Relaxed point defects in Si2ON2 (Cmc21)

Each is one defect in a periodic cell, named by the atoms that it adds and removes. Nearby atoms may have rearranged, and its site needn't be the most stable one. Unless it was free, the lattice is the bulk crystal's, which may come from another functional.

One interstitial Cd atom (CdN32O16Si32), relaxed in r2SCAN:
81
Lattice="8.8849 -5.5014 0 -8.8849 -5.5014 0 0 -5.5014 -9.7122" pbc="T T T"
Si -7.29 -10.218 -9.693
Si -1.586 -10.174 -9.702
Si 1.59 -10.175 -9.703
Si 7.295 -10.217 -9.694
O -4.443 -12.653 -9.487
O 4.448 -12.651 -9.487
O 0.002 -9.926 -9.442
O 0.002 -15.724 -9.325
N -2.498 -14.443 -8.959
N 2.504 -14.443 -8.961
N -6.847 -11.692 -8.932
N 6.853 -11.69 -8.931
N -2.064 -11.635 -8.91
N 2.069 -11.634 -8.909
N -2.475 -8.925 -8.946
N 2.48 -8.925 -8.946
Si -1.594 -11.797 -7.264
Si 1.598 -11.797 -7.264
Si -6.019 -9.077 -7.283
Si -2.872 -9.069 -7.278
Si 2.876 -9.069 -7.278
Si 6.024 -9.076 -7.282
Si -1.574 -6.333 -7.288
Si 1.58 -6.333 -7.289
O 0.002 -12.081 -7.079
O 0.003 -6.678 -7.071
O -4.446 -9.387 -7.034
O 4.45 -9.389 -7.036
N -2.464 -13.074 -6.52
N 2.467 -13.075 -6.52
N -6.949 -10.314 -6.542
N -1.953 -10.3 -6.503
N 1.957 -10.3 -6.503
N 6.954 -10.314 -6.542
N -2.502 -7.565 -6.522
N 2.508 -7.565 -6.522
Si -6.047 -7.418 -4.851
Si -2.904 -7.416 -4.864
Si 2.909 -7.416 -4.864
Si -1.576 -4.67 -4.871
Si 1.581 -4.67 -4.871
Si -1.568 -10.148 -4.838
Si 1.574 -10.148 -4.839
Si 6.052 -7.418 -4.85
O 0.003 -9.813 -4.597
O -4.476 -7.11 -4.621
O 4.481 -7.11 -4.62
O 0.003 -4.392 -4.619
N -1.927 -11.667 -4.094
N 1.932 -11.667 -4.093
N -6.416 -8.919 -4.095
N -2.505 -8.915 -4.093
N 2.511 -8.916 -4.093
N 6.421 -8.92 -4.095
N -2.036 -6.145 -4.122
N 2.041 -6.146 -4.122
O 0.002 -6.595 -2.5
Si -1.598 -6.306 -2.481
Si 1.602 -6.306 -2.482
Si -2.879 -9.068 -2.425
Si 2.885 -9.068 -2.425
Si -7.314 -6.318 -2.421
Si 7.319 -6.318 -2.421
Si -2.853 -3.573 -2.43
Si 2.858 -3.573 -2.43
O 0.002 -12.146 -2.166
O -4.452 -9.405 -2.183
O 4.457 -9.404 -2.182
N -1.939 -10.305 -1.664
N 1.944 -10.305 -1.664
N -6.395 -7.567 -1.674
N 6.399 -7.567 -1.673
N -2.526 -7.536 -1.697
N 2.531 -7.536 -1.697
N -1.929 -4.816 -1.668
N 1.933 -4.817 -1.669
Cd 0.003 -7.691 -0.116
Si -2.877 -7.426 -0.008
Si 2.883 -7.425 -0.007
Si -2.871 -1.937 -0.003
Si 2.876 -1.938 -0.003

One interstitial Cd atom (CdN32O16Si32, charge -2), loosely relaxed in r2SCAN:
81
Lattice="8.8849 -5.5014 0 -8.8849 -5.5014 0 0 -5.5014 -9.7122" pbc="T T T"
Si -2.856 -12.911 -9.699
Si 2.849 -12.908 -9.701
Si -7.297 -10.207 -9.698
Si -1.599 -10.203 -9.697
Si 1.591 -10.202 -9.699
Si 7.288 -10.208 -9.698
Cd -0.004 -13.14 -9.515
O -4.442 -12.662 -9.513
O 4.436 -12.664 -9.513
O -0.004 -9.888 -9.52
O -0.004 -15.783 -9.336
N -2.532 -14.462 -8.965
N 2.521 -14.46 -8.966
N -2.484 -8.935 -8.952
N 2.477 -8.934 -8.954
N -6.842 -11.692 -8.941
N 6.835 -11.692 -8.94
N -2.056 -11.635 -8.897
N 2.049 -11.634 -8.902
Si -2.85 -9.116 -7.276
Si 2.839 -9.119 -7.277
Si 6.019 -9.051 -7.28
Si -6.032 -9.047 -7.28
Si -1.589 -6.342 -7.299
Si 1.583 -6.341 -7.301
Si -1.199 -11.85 -7.184
Si 1.182 -11.85 -7.186
O -0.003 -6.663 -7.092
O -4.449 -9.354 -7.017
O 4.437 -9.365 -7.018
N -2.377 -13.081 -6.545
N 2.361 -13.078 -6.546
N -6.934 -10.33 -6.547
N -1.889 -10.307 -6.526
N 1.873 -10.308 -6.527
N 6.927 -10.331 -6.546
N -2.486 -7.585 -6.534
N 2.481 -7.585 -6.536
O -0.01 -12.007 -5.907
Si -1.532 -10.176 -4.859
Si 1.521 -10.173 -4.858
Si -6.091 -7.412 -4.899
Si -2.912 -7.444 -4.883
Si 2.903 -7.444 -4.884
Si 6.083 -7.414 -4.897
Si -1.59 -4.688 -4.879
Si 1.584 -4.687 -4.88
O -4.495 -7.156 -4.703
O 4.486 -7.162 -4.697
O -0.003 -4.458 -4.631
O -0.006 -9.745 -4.461
N -2.011 -11.641 -4.063
N 2 -11.641 -4.066
N -6.448 -8.915 -4.103
N -2.507 -8.93 -4.108
N 2.495 -8.928 -4.108
N 6.442 -8.917 -4.102
N -2.056 -6.162 -4.12
N 2.05 -6.162 -4.121
O -0.004 -6.596 -2.452
Si -1.606 -6.322 -2.474
Si 1.598 -6.32 -2.475
Si -2.878 -9.07 -2.44
Si 2.869 -9.069 -2.44
Si -7.308 -6.313 -2.429
Si 7.299 -6.314 -2.428
Si -2.852 -3.573 -2.441
Si 2.844 -3.571 -2.442
O -0.004 -12.132 -2.209
O -4.461 -9.396 -2.214
O 4.451 -9.395 -2.218
N -1.956 -10.309 -1.661
N 1.946 -10.308 -1.661
N -6.414 -7.575 -1.67
N 6.407 -7.577 -1.668
N -2.529 -7.549 -1.695
N 2.521 -7.547 -1.697
N -1.952 -4.827 -1.679
N 1.941 -4.823 -1.681
Si -2.883 -1.95 -0.001
Si 2.877 -1.949 -0.002

One interstitial Cd atom (CdN32O16Si32, charge -4), loosely relaxed in r2SCAN:
81
Lattice="8.8849 -5.5014 0 -8.8849 -5.5014 0 0 -5.5014 -9.7122" pbc="T T T"
Si -5.651 -12.908 -9.676
Si -3.215 -12.903 -9.68
Si 2.84 -12.926 -9.685
Si -7.235 -10.245 -9.684
Si -1.634 -10.241 -9.686
Si 1.558 -10.094 -9.661
Si 7.341 -10.094 -9.662
Si -2.832 -7.424 -9.686
O 0.068 -15.477 -9.497
O -0.054 -9.96 -9.508
Cd 4.447 -10.021 -9.482
O 4.446 -12.833 -9.444
N 1.94 -11.669 -8.952
N 6.949 -11.667 -8.953
N 2.446 -14.422 -8.929
N -6.819 -11.701 -8.924
N -2.043 -11.699 -8.927
N -2.436 -8.92 -8.93
N -2.268 -14.301 -8.848
N 2.285 -8.805 -8.843
Si -1.6 -11.872 -7.3
Si 1.596 -11.769 -7.272
Si -6.028 -9.08 -7.277
Si -2.845 -9.079 -7.278
Si 1.612 -6.371 -7.299
Si -1.587 -6.266 -7.274
Si 3.221 -9.038 -7.245
Si 5.674 -9.036 -7.249
O 0.009 -12.084 -7.037
O -4.437 -9.367 -7.046
O 0 -6.581 -7.046
N 2.474 -13.071 -6.527
N -2.517 -13.043 -6.478
N -6.928 -10.326 -6.52
N -1.945 -10.325 -6.52
N 2.082 -10.314 -6.523
N 6.816 -10.311 -6.524
N -2.462 -7.568 -6.528
N 2.523 -7.544 -6.476
O 4.446 -9.205 -6.008
Si -1.515 -10.187 -4.868
Si 1.673 -10.162 -4.881
Si -6.034 -7.444 -4.857
Si -2.839 -7.442 -4.858
Si -1.66 -4.659 -4.882
Si 1.529 -4.687 -4.866
Si 2.911 -7.41 -4.835
Si 5.985 -7.407 -4.834
O 0.072 -9.923 -4.682
O -0.058 -4.419 -4.681
O -4.436 -7.245 -4.646
O 4.448 -6.989 -4.448
N -1.926 -11.665 -4.073
N 2.04 -11.654 -4.077
N -6.536 -8.899 -4.098
N -2.333 -8.897 -4.098
N -2.027 -6.151 -4.08
N 1.937 -6.166 -4.073
N 2.452 -8.882 -4.043
N 6.444 -8.88 -4.045
O -4.435 -9.49 -2.677
Si -2.863 -9.079 -2.447
Si 2.858 -9.043 -2.402
Si -7.214 -6.346 -2.397
Si -1.658 -6.342 -2.399
Si 1.53 -6.295 -2.407
Si 7.367 -6.295 -2.407
Si 2.878 -3.58 -2.446
Si -2.847 -3.54 -2.404
O 0.065 -12.133 -2.209
O 4.448 -9.272 -2.202
O -0.053 -6.629 -2.21
N -1.894 -10.286 -1.663
N 2.007 -10.324 -1.654
N -6.306 -7.591 -1.672
N -2.565 -7.588 -1.675
N -1.996 -4.82 -1.656
N 1.909 -4.787 -1.661
N 2.447 -7.545 -1.639
N 6.447 -7.543 -1.64
O -4.433 -6.228 -0.247

One interstitial Cd atom (CdN32O16Si32, charge -3, atomic moments summing to 0.3 μB), loosely relaxed in r2SCAN:
81
Lattice="8.8849 -5.5014 0 -8.8849 -5.5014 0 0 -5.5014 -9.7122" pbc="T T T"
Si -7.342 -10.17 -9.71
Si -1.585 -10.186 -9.711
Si 7.331 -10.17 -9.709
Si -2.903 -7.436 -9.705
Si 2.893 -7.437 -9.706
O -0.003 -9.786 -9.634
O -4.419 -12.645 -9.528
O 4.409 -12.648 -9.523
O -0.006 -16.059 -9.297
Cd -0.004 -13.355 -9.266
N -2.564 -14.466 -8.966
N 2.555 -14.469 -8.966
N -1.963 -11.664 -8.957
N 1.954 -11.665 -8.958
N -2.503 -8.937 -8.951
N 2.498 -8.939 -8.952
N -6.784 -11.661 -8.933
N 6.771 -11.659 -8.933
Si -2.854 -9.113 -7.267
Si 2.845 -9.114 -7.267
Si -6.035 -9.032 -7.275
Si 6.027 -9.029 -7.275
Si -1.593 -6.328 -7.316
Si 1.581 -6.33 -7.317
Si -1.134 -11.84 -7.217
Si 1.127 -11.842 -7.217
O -0.006 -6.674 -7.092
O -4.452 -9.346 -6.997
O 4.443 -9.34 -6.997
N 2.381 -13.053 -6.55
N -2.388 -13.051 -6.549
N -6.946 -10.32 -6.543
N -1.917 -10.317 -6.528
N 1.911 -10.321 -6.529
N 6.936 -10.317 -6.543
N -2.485 -7.575 -6.536
N 2.471 -7.577 -6.537
O -0.003 -11.964 -5.848
Si -1.519 -10.197 -4.879
Si 1.509 -10.201 -4.88
Si -6.071 -7.404 -4.91
Si -2.889 -7.446 -4.881
Si 2.879 -7.448 -4.882
Si 6.062 -7.402 -4.909
Si -1.587 -4.674 -4.877
Si 1.578 -4.676 -4.877
O -4.471 -7.151 -4.681
O 4.462 -7.15 -4.685
O -0.004 -4.423 -4.61
O -0.004 -9.73 -4.463
N -2.026 -11.643 -4.06
N 2.016 -11.647 -4.061
N -6.428 -8.914 -4.109
N -2.485 -8.933 -4.117
N 2.478 -8.937 -4.118
N 6.42 -8.911 -4.108
N -2.017 -6.166 -4.12
N 2.008 -6.168 -4.121
Si -2.851 -9.075 -2.453
Si 2.843 -9.077 -2.453
Si -1.604 -6.31 -2.46
Si 1.596 -6.312 -2.461
Si -7.307 -6.323 -2.43
Si 7.296 -6.321 -2.429
Si -2.876 -3.565 -2.446
Si 2.867 -3.567 -2.447
O -0.004 -6.556 -2.329
O -0.006 -12.165 -2.239
O -4.438 -9.386 -2.23
O 4.43 -9.388 -2.23
N -1.947 -10.318 -1.671
N 1.937 -10.32 -1.671
N -6.404 -7.578 -1.665
N -2.512 -7.556 -1.706
N 2.504 -7.558 -1.707
N 6.391 -7.575 -1.664
N -1.989 -4.819 -1.685
N 1.982 -4.822 -1.686
Si -2.838 -7.415 -0.003
Si 2.828 -7.418 -0.003
Si 1.578 -4.686 0.001

One interstitial Cd atom (CdN32O16Si32, charge -1, atomic moments summing to 0.4 μB), loosely relaxed in r2SCAN:
81
Lattice="8.8849 -5.5014 0 -8.8849 -5.5014 0 0 -5.5014 -9.7122" pbc="T T T"
Si 2.908 -12.932 -9.698
Si 1.567 -10.219 -9.699
Si 2.886 -7.468 -9.69
Si -7.258 -10.237 -9.648
O -4.438 -12.637 -9.479
O 4.473 -12.649 -9.466
O 0.013 -9.848 -9.356
O 0.068 -15.785 -9.181
N -2.556 -14.435 -8.951
N 6.889 -11.623 -8.98
N -2.464 -8.909 -8.974
N 2.505 -14.44 -8.931
N -6.806 -11.713 -8.89
N 2.092 -11.652 -8.875
N -2.032 -11.635 -8.94
N 2.493 -8.959 -8.93
Si -1.595 -11.793 -7.285
Si 1.592 -11.815 -7.255
Si -6.025 -9.089 -7.253
Si 2.859 -9.083 -7.252
Si 5.995 -9.062 -7.285
Si -2.865 -9.048 -7.307
Si -1.567 -6.296 -7.333
Si 1.58 -6.348 -7.258
O -0.007 -12.105 -7.104
O -0.004 -6.677 -7.054
O -4.438 -9.373 -7.039
O 4.433 -9.386 -6.978
N 6.954 -10.288 -6.562
N -2.511 -7.533 -6.56
N -2.484 -13.051 -6.531
N 2.432 -13.098 -6.495
N -6.925 -10.341 -6.497
N -1.946 -10.285 -6.527
N 1.947 -10.322 -6.479
N 2.479 -7.588 -6.473
Si -1.571 -10.128 -4.857
Si -2.935 -7.396 -4.9
Si 6.047 -7.399 -4.858
Si -1.593 -4.661 -4.889
Si 1.573 -10.153 -4.815
Si -6.085 -7.434 -4.834
Si 2.89 -7.414 -4.807
Si 1.583 -4.717 -4.819
O 0.001 -9.81 -4.599
O -4.512 -7.143 -4.65
O 4.476 -7.123 -4.617
O -0.008 -4.442 -4.625
N 1.923 -11.671 -4.066
N -1.93 -11.644 -4.107
N -6.453 -8.922 -4.073
N -2.508 -8.889 -4.122
N 2.519 -8.938 -4.061
N 6.449 -8.887 -4.103
N -2.165 -6.086 -4.142
N 2.067 -6.149 -4.026
O -0.068 -6.739 -2.853
Si -1.615 -6.314 -2.534
Si -2.88 -9.057 -2.447
Si 2.92 -9.089 -2.398
Si 1.483 -6.355 -2.359
Si -7.308 -6.324 -2.39
Si 7.316 -6.293 -2.427
Si -2.82 -3.568 -2.438
Si 2.851 -3.584 -2.42
O 0 -12.137 -2.161
O -4.451 -9.412 -2.21
O 4.499 -9.449 -2.186
N -1.928 -10.281 -1.69
N -6.388 -7.574 -1.652
N 2.581 -7.567 -1.675
N 6.4 -7.551 -1.689
N -2.567 -7.515 -1.716
N -1.855 -4.807 -1.694
N 1.909 -4.801 -1.663
N 1.969 -10.322 -1.625
Cd -0.008 -7.672 -0.397
Si -1.479 -10.072 -0.009
Si -2.877 -7.423 -0.015
Si -1.544 -4.664 -0.004
Si -2.838 -1.891 -0.012

One interstitial Cd atom (CdN64O32Si64, charge +2), relaxed in r2SCAN:
161
Lattice="-8.8849 0 9.7122 8.8849 0 9.7122 -8.8849 11.0027 0" pbc="T T T"
N -6.392 7.58 0.749
Si -2.858 1.891 2.412
Si -6.058 7.465 2.415
Si -7.31 10.193 2.428
Cd -4.443 4.772 2.535
O -4.442 7.015 2.634
O -8.875 9.845 2.682
N -1.927 0.693 3.185
N 1.939 0.693 3.185
N -2.558 3.481 3.152
N -6.919 6.173 3.182
N -6.364 8.95 3.186
Si -1.562 0.819 4.865
Si 1.572 0.835 4.859
Si -6.042 3.574 4.892
Si -2.843 3.574 4.892
Si -7.319 6.34 4.87
Si -1.566 6.34 4.87
Si -11.757 9.083 4.855
Si -6.013 9.092 4.871
O -4.443 3.953 5.014
O 0 1.168 5.109
O -8.887 6.661 5.079
O -4.443 9.41 5.11
N -6.379 2.066 5.604
N -2.506 2.066 5.604
N 2.504 2.072 5.61
N -6.955 4.82 5.614
N -1.929 4.82 5.613
N -6.378 7.569 5.608
N -2.507 7.569 5.608
N -10.825 10.32 5.612
N -6.95 10.323 5.612
Si -6.017 1.918 7.291
Si -2.868 1.917 7.291
Si 2.874 1.915 7.277
Si -7.326 4.675 7.299
Si -1.56 4.674 7.299
Si 1.577 4.68 7.273
Si -11.76 7.429 7.28
Si -6.013 7.428 7.29
Si -2.873 7.428 7.29
Si -10.454 10.175 7.286
Si -7.316 10.175 7.286
Si -1.569 10.174 7.286
O -4.443 1.601 7.515
O 4.442 1.597 7.545
O -8.896 4.342 7.537
O 0.01 4.342 7.537
O -4.443 7.09 7.53
O -8.886 9.847 7.536
N -6.946 0.685 8.039
N -1.939 0.685 8.039
N 1.938 0.687 8.037
N -6.386 3.434 8.031
N -2.5 3.434 8.031
N 2.518 3.441 8.032
N -10.829 6.186 8.035
N -6.95 6.188 8.036
N -1.936 6.188 8.036
N 1.944 6.186 8.035
N -11.388 8.938 8.036
N -6.38 8.939 8.038
N -2.505 8.939 8.038
Si -7.31 0.836 9.714
Si -1.575 0.836 9.713
Si 1.558 0.818 9.704
Si 7.327 0.817 9.704
Si -11.728 3.565 9.695
Si -6.011 3.581 9.707
Si -2.874 3.581 9.707
Si 2.843 3.566 9.695
Si -10.449 6.347 9.696
Si -7.306 6.334 9.714
Si -1.58 6.334 9.714
Si 1.564 6.347 9.696
Si -14.899 9.098 9.704
Si -11.755 9.098 9.704
Si -6.012 9.087 9.712
Si -2.873 9.087 9.712
O -4.443 3.914 9.947
O -8.881 1.164 9.965
O -0.004 1.164 9.965
O 4.443 3.926 10.049
O -8.884 6.641 9.972
O -0.001 6.641 9.972
O -13.327 9.399 9.97
O -4.443 9.419 9.963
N -6.38 2.074 10.463
N -2.505 2.074 10.463
N 2.493 2.069 10.461
N 6.392 2.068 10.461
N -10.852 4.835 10.477
N -6.937 4.821 10.463
N -1.948 4.821 10.463
N 1.967 4.835 10.477
N -11.378 7.58 10.461
N -6.386 7.577 10.465
N -2.5 7.576 10.465
N -15.826 10.328 10.468
N -10.829 10.328 10.468
N -6.948 10.324 10.47
N -1.937 10.323 10.47
Si -6.007 1.921 12.136
Si -2.878 1.921 12.136
Si 2.858 1.891 12.124
Si -10.386 4.687 12.125
Si -7.273 4.675 12.139
Si -1.612 4.675 12.139
Si 1.5 4.687 12.125
Si -6.012 7.435 12.138
Si -2.874 7.434 12.137
Si -11.712 7.466 12.127
Si -10.461 10.193 12.14
Si -7.325 10.17 12.14
Si -1.56 10.17 12.14
O -4.443 1.575 12.381
O 4.442 1.637 12.379
O -8.854 4.321 12.399
O -0.031 4.321 12.399
O -4.443 7.108 12.387
O -8.895 9.846 12.394
N -1.939 0.693 12.897
N 1.928 0.693 12.897
N -6.36 3.435 12.893
N -2.525 3.435 12.893
N 2.557 3.481 12.864
N -10.851 6.173 12.894
N -6.939 6.189 12.888
N -1.946 6.19 12.888
N -11.406 8.95 12.898
N -6.388 8.943 12.895
N -2.497 8.943 12.894
Si -1.572 0.835 14.571
Si 1.562 0.819 14.577
Si -6.007 3.582 14.569
Si -2.878 3.582 14.569
Si -7.304 6.335 14.561
Si -1.581 6.335 14.561
Si -11.757 9.092 14.583
Si -6.013 9.083 14.567
O 0 1.169 14.822
O -4.443 3.914 14.836
O -8.883 6.661 14.791
O -4.442 9.415 14.814
N -2.504 2.072 15.322
N -6.945 4.822 15.315
N -1.94 4.823 15.315
N -6.383 7.573 15.321
N -2.502 7.573 15.321
N -10.82 10.323 15.324
N -6.945 10.32 15.324
Si -2.874 1.915 16.99
Si -1.577 4.68 16.985
Si -6.01 7.43 16.992
Si -7.316 10.175 16.998
O -8.885 9.847 17.248
O -4.443 7.096 17.251
N -1.938 0.687 17.749
N -2.518 3.44 17.745
N -6.382 8.938 17.748

One interstitial Cd atom (CdN64O32Si64, charge +1, atomic moments summing to 0.6 μB), relaxed in r2SCAN:
161
Lattice="-8.8849 0 9.7122 8.8849 0 9.7122 -8.8849 11.0027 0" pbc="T T T"
N -6.37 7.553 0.75
Si -2.871 1.912 2.438
Si -6.011 7.416 2.425
Si -7.309 10.16 2.435
Si -1.6 4.692 2.459
O -4.438 7.093 2.673
O -8.885 9.839 2.663
N -1.937 0.678 3.18
N 1.938 0.677 3.18
N -2.492 3.426 3.189
N -6.944 6.182 3.176
N -6.382 8.924 3.184
Si -6.004 3.574 4.845
Si -7.31 6.338 4.845
Si -1.569 0.824 4.858
Si 1.57 0.824 4.858
Si -2.864 3.573 4.868
Si -1.572 6.335 4.871
Si -11.756 9.081 4.855
Si -6.013 9.081 4.855
O 0 1.156 5.101
O -4.435 3.896 5.1
O -8.885 6.645 5.1
O -4.444 9.409 5.106
N -6.389 2.071 5.612
N -2.499 2.062 5.614
N 2.5 2.062 5.613
N -6.915 4.828 5.592
N -1.938 4.817 5.611
N -6.384 7.572 5.608
N -2.501 7.573 5.614
N -10.825 10.318 5.608
N -6.944 10.318 5.608
Si -7.282 4.694 7.248
Si -6.012 1.918 7.278
Si -2.866 1.917 7.288
Si 2.866 1.917 7.288
Si -1.569 4.672 7.286
Si 1.568 4.672 7.286
Si -11.761 7.431 7.277
Si -6.009 7.431 7.277
Si -2.871 7.418 7.285
Si -10.454 10.172 7.28
Si -7.316 10.172 7.28
Si -1.572 10.163 7.283
O -8.885 4.38 7.437
O -4.444 1.604 7.538
O 4.444 1.604 7.538
O 0 4.344 7.533
O -4.443 7.094 7.531
O -8.885 9.844 7.529
N -6.944 0.679 8.041
N -1.943 0.675 8.039
N 1.943 0.675 8.04
N -6.382 3.443 8.038
N -2.491 3.427 8.037
N 2.492 3.428 8.038
N -10.835 6.184 8.039
N -6.935 6.184 8.039
N -1.942 6.181 8.039
N 1.942 6.18 8.039
N -11.377 8.93 8.038
N -6.392 8.93 8.038
N -2.504 8.929 8.038
Si -7.276 0.766 9.718
Si -1.567 0.822 9.711
Si 1.568 0.822 9.711
Si 7.276 0.767 9.718
Cd -8.885 3.399 9.739
Si -5.957 3.57 9.707
Si -2.834 3.571 9.713
Si 2.834 3.571 9.713
Si 5.957 3.57 9.706
Si -10.476 6.344 9.709
Si -7.294 6.343 9.709
Si -1.567 6.326 9.712
Si 1.567 6.326 9.712
Si -14.879 9.055 9.709
Si -11.744 9.085 9.709
Si -6.026 9.085 9.709
Si -2.891 9.055 9.709
O -8.885 0.98 10.016
O 0 1.155 9.956
O -4.409 3.902 9.966
O 4.409 3.902 9.966
O -8.885 6.584 9.956
O 0 6.67 9.958
O -13.314 9.396 9.955
O -4.456 9.396 9.955
N -6.39 2.062 10.464
N -2.492 2.06 10.467
N 2.493 2.06 10.467
N 6.39 2.062 10.464
N -10.872 4.822 10.479
N -6.898 4.822 10.479
N -1.918 4.811 10.464
N 1.918 4.811 10.465
N -11.374 7.576 10.473
N -6.396 7.576 10.473
N -2.514 7.553 10.462
N -15.786 10.292 10.481
N -10.819 10.317 10.469
N -6.951 10.317 10.469
N -1.984 10.292 10.481
Si -2.866 1.919 12.138
Si 2.866 1.92 12.138
Si -1.567 4.67 12.141
Si 1.566 4.67 12.141
Si -11.758 7.435 12.147
Si -6.012 7.436 12.147
Si -2.874 7.416 12.137
Si -10.454 10.175 12.144
Si -7.316 10.175 12.144
Si -1.576 10.16 12.146
Si -6.013 1.912 12.151
Si -7.285 4.692 12.172
O -8.885 4.372 12.33
O -4.442 1.598 12.378
O 4.442 1.598 12.378
O 0 4.339 12.404
O -4.447 7.093 12.385
O -8.885 9.845 12.394
N -1.942 0.682 12.897
N 1.942 0.682 12.897
N -6.392 3.426 12.901
N -2.504 3.432 12.889
N 2.504 3.432 12.889
N -10.83 6.195 12.906
N -6.939 6.195 12.906
N -1.941 6.182 12.888
N -11.387 8.939 12.899
N -6.383 8.939 12.899
N -2.503 8.924 12.896
Si -1.57 0.827 14.568
Si 1.57 0.827 14.568
Si -6.021 3.573 14.58
Si -2.881 3.574 14.557
Si -7.312 6.334 14.583
Si -1.574 6.338 14.557
Si -11.758 9.084 14.572
Si -6.011 9.084 14.572
O 0 1.154 14.82
O -4.45 3.897 14.812
O -8.885 6.657 14.818
O -4.441 9.408 14.818
N -2.496 2.071 15.325
N -6.948 4.817 15.324
N -1.97 4.829 15.304
N -6.384 7.573 15.325
N -2.5 7.572 15.32
N -10.829 10.322 15.326
N -6.941 10.322 15.327
Si -2.873 1.918 16.991
Si -1.603 4.694 16.96
Si -6.014 7.418 16.997
Si -7.313 10.163 16.995
O -4.442 7.094 17.243
O -8.885 9.845 17.246
N -1.941 0.68 17.753
N -2.503 3.443 17.75
N -6.38 8.929 17.751
